Computed properties of Te4Sb3AsI4 (Cm)

Te4Sb3AsI4 was built from TeAsI (P21/m; itself a constructed crystal) by replacing 75% of the As by Sb in an ordered pattern.

How was it computed?
Our DFT code relaxed the cell in r2SCAN+D3(BJ), with our DFT code's soft PAW datasets, plane waves to 500 eV, Gaussian smearing of 0.02 eV. A copy was also relaxed with the hybrid HSE06+D3(BJ) (our DFT code) and rVV10 (our DFT code).

Computing times, on virtual CPUs of a shared AMD EPYC server
Method | k-points | One run
r2SCAN+D3(BJ) (our DFT code) | 4×4×4 | 90 s on 2 CPUs
rVV10 (our DFT code) | 4×4×4 | 1.9 min on 1 CPU
DD-PBE0 (VASP) | 2×2×2 | not given
HSE06+D3(BJ) (our DFT code) | 2×2×2 | 53 s on 2 CPUs
One run is the wall time to compute the 12-atom cell from scratch, at fixed geometry with those k-points, plus any analysis of its bands, orbitals and charges, which differs between methods. One run of DD-PBE0 (VASP) leaves out the run for its permittivity. Semilocal runs correct the energies, forces and stresses of HSE06+D3(BJ) (our DFT code) for a coarse k-mesh, and a single run's time leaves them out.

Spin-orbit coupling is left out of the properties listed below, though the crystal holds I, Sb and Te. The formation energy's elemental references include the I2 molecule. HSE06+D3(BJ) (our DFT code): In tests on layered crystals, this functional made a layer's own lattice about 1% too small, and put the layers about 3% too close. The HSE06+D3(BJ) k-mesh is coarse, which can put its gap about 0.05 eV off.

Where are the atoms?
The crystal is monoclinic (Cm). Its primitive cell in POSCAR format:
Te4Sb3AsI4
1.0
-0.639 4.2262 6.9354
-0.639 -4.2262 6.9354
7.4021 -4.2262 0.518
Sb As Te I
3 1 4 4
Direct
0.4929 0.5141 0.2351
0.9992 0.0078 0.2351
0.0087 0.9943 0.7644
0.514 0.4694 0.7946
0.2211 0.5336 0.913
0.6966 0.0581 0.913
0.2959 0.9611 0.0849
0.7806 0.4645 0.0661
0.8086 0.4656 0.5954
0.311 0.9632 0.5954
0.6909 0.03 0.4109
0.1805 0.5382 0.3923

What is known of its stability?
At 0 K, r2SCAN+D3(BJ) finds no imaginary vibration at the zone centre.

What does the calculation predict?
Property | r2SCAN+D3(BJ) | HSE06+D3(BJ) | rVV10
Band gap (eV) | 1.06 | 1.23 | 0.78
Formation energy (eV/atom) | −0.342 | −0.353 | −0.381
Volume per atom (Å³) | 36.39 | 33.44 | 36.96
Bulk modulus (GPa) | n/a | n/a | 22

In r2SCAN+D3(BJ) the valence edge is mainly Te p and I p.